Computed properties of ScMn6AlGaGe4 (P-6m2)

This crystal was built from ScMn6Ga2Ge4 (P-6m2; itself a constructed crystal) by replacing 50% of the Ga by Al in an ordered pattern.

We optimised the atoms and lattice with plane-wave r2SCAN in VASP, keeping the symmetry. For comparison we relaxed it with PBEsol (VASP).

Computing times, on virtual CPUs of a shared Intel Xeon server
Method | k-points | One run
r2SCAN (VASP) | 7×7×4 | not given
r2SCAN (GPAW) | 7×7×4 | 4.4 min on 8 CPUs
PBEsol (VASP) | 7×7×4 | not given
LAK (VASP) | 7×7×4 | not given
PBEsol+DMFT (w2dynamics) | 8×8×4 | not given
One run is the wall time to compute the 13-atom cell from scratch, at fixed geometry with those k-points, plus any analysis of its bands, orbitals and charges, which differs between methods. DMFT's k-points and times are for primitive cells, which can have fewer atoms, and one run covers its bands and all the iterations of its loop.

r2SCAN tends to overstate a metal's moments. The formation energy's elemental references include antiferromagnetic fcc Mn. The density of states is a broadened average over interpolated bands, and can be 20% or more from the value at the Fermi level itself. Bulk ScMn6AlGaGe4 was computed with parallel spins. At its relaxed geometry under PBEsol, one antiparallel start ends about 70 meV per magnetic atom higher, and no other order was tried. That test may not hold for r2SCAN, which finds much larger moments.

The crystal is hexagonal (P-6m2). Its primitive cell in fractional coordinates:
a, b, c = 5.118, 5.118, 8.277 Å; α, β, γ = 90°, 90°, 120°
Sc 0 0 0
Mn 0.5005 0.4995 0.2501
Mn 0.999 0.4995 0.7499
Mn 0.5005 0.001 0.2501
Mn 0.5005 0.4995 0.7499
Mn 0.999 0.4995 0.2501
Mn 0.5005 0.001 0.7499
Al 0.3333 0.6667 0
Ga 0.3333 0.6667 0.5
Ge 0.6667 0.3333 0
Ge 0.6667 0.3333 0.5
Ge 0 0 0.335
Ge 0 0 0.665

Formation energy (eV/atom): r2SCAN gives −0.271, PBEsol gives −0.335
Spin moment per atom (μB): r2SCAN gives 1.07, PBEsol gives 0.73
Volume per atom (Å³): r2SCAN gives 14.44, PBEsol gives 13.51
Density of states within 0.4 eV of E_F (states/eV per atom): r2SCAN gives 0.53, PBEsol gives 0.77

It has no band gap in r2SCAN, and the states at the Fermi level are mainly Mn d. Dynamical mean-field theory (PBEsol+DMFT in w2dynamics; U = 6 eV and J = 0.76 eV on Mn d) describes the paramagnet at 600 K. Such results depend on U and J. The paramagnet is a bad metal, in which d electrons of Mn scatter too strongly to form quasiparticles, so it has no mass enhancement. It has unscreened d moments of up to 2.0 μB.

At 0 K, the machine-learned potential SevenNet-0 finds it unstable, with imaginary vibration at the zone centre (down to 37i cm⁻¹). Its r2SCAN energy of mixing from ScMn6Ga2Ge4 and ScMn6Al2Ge4 in the P-6m2 structure is +7 meV/atom.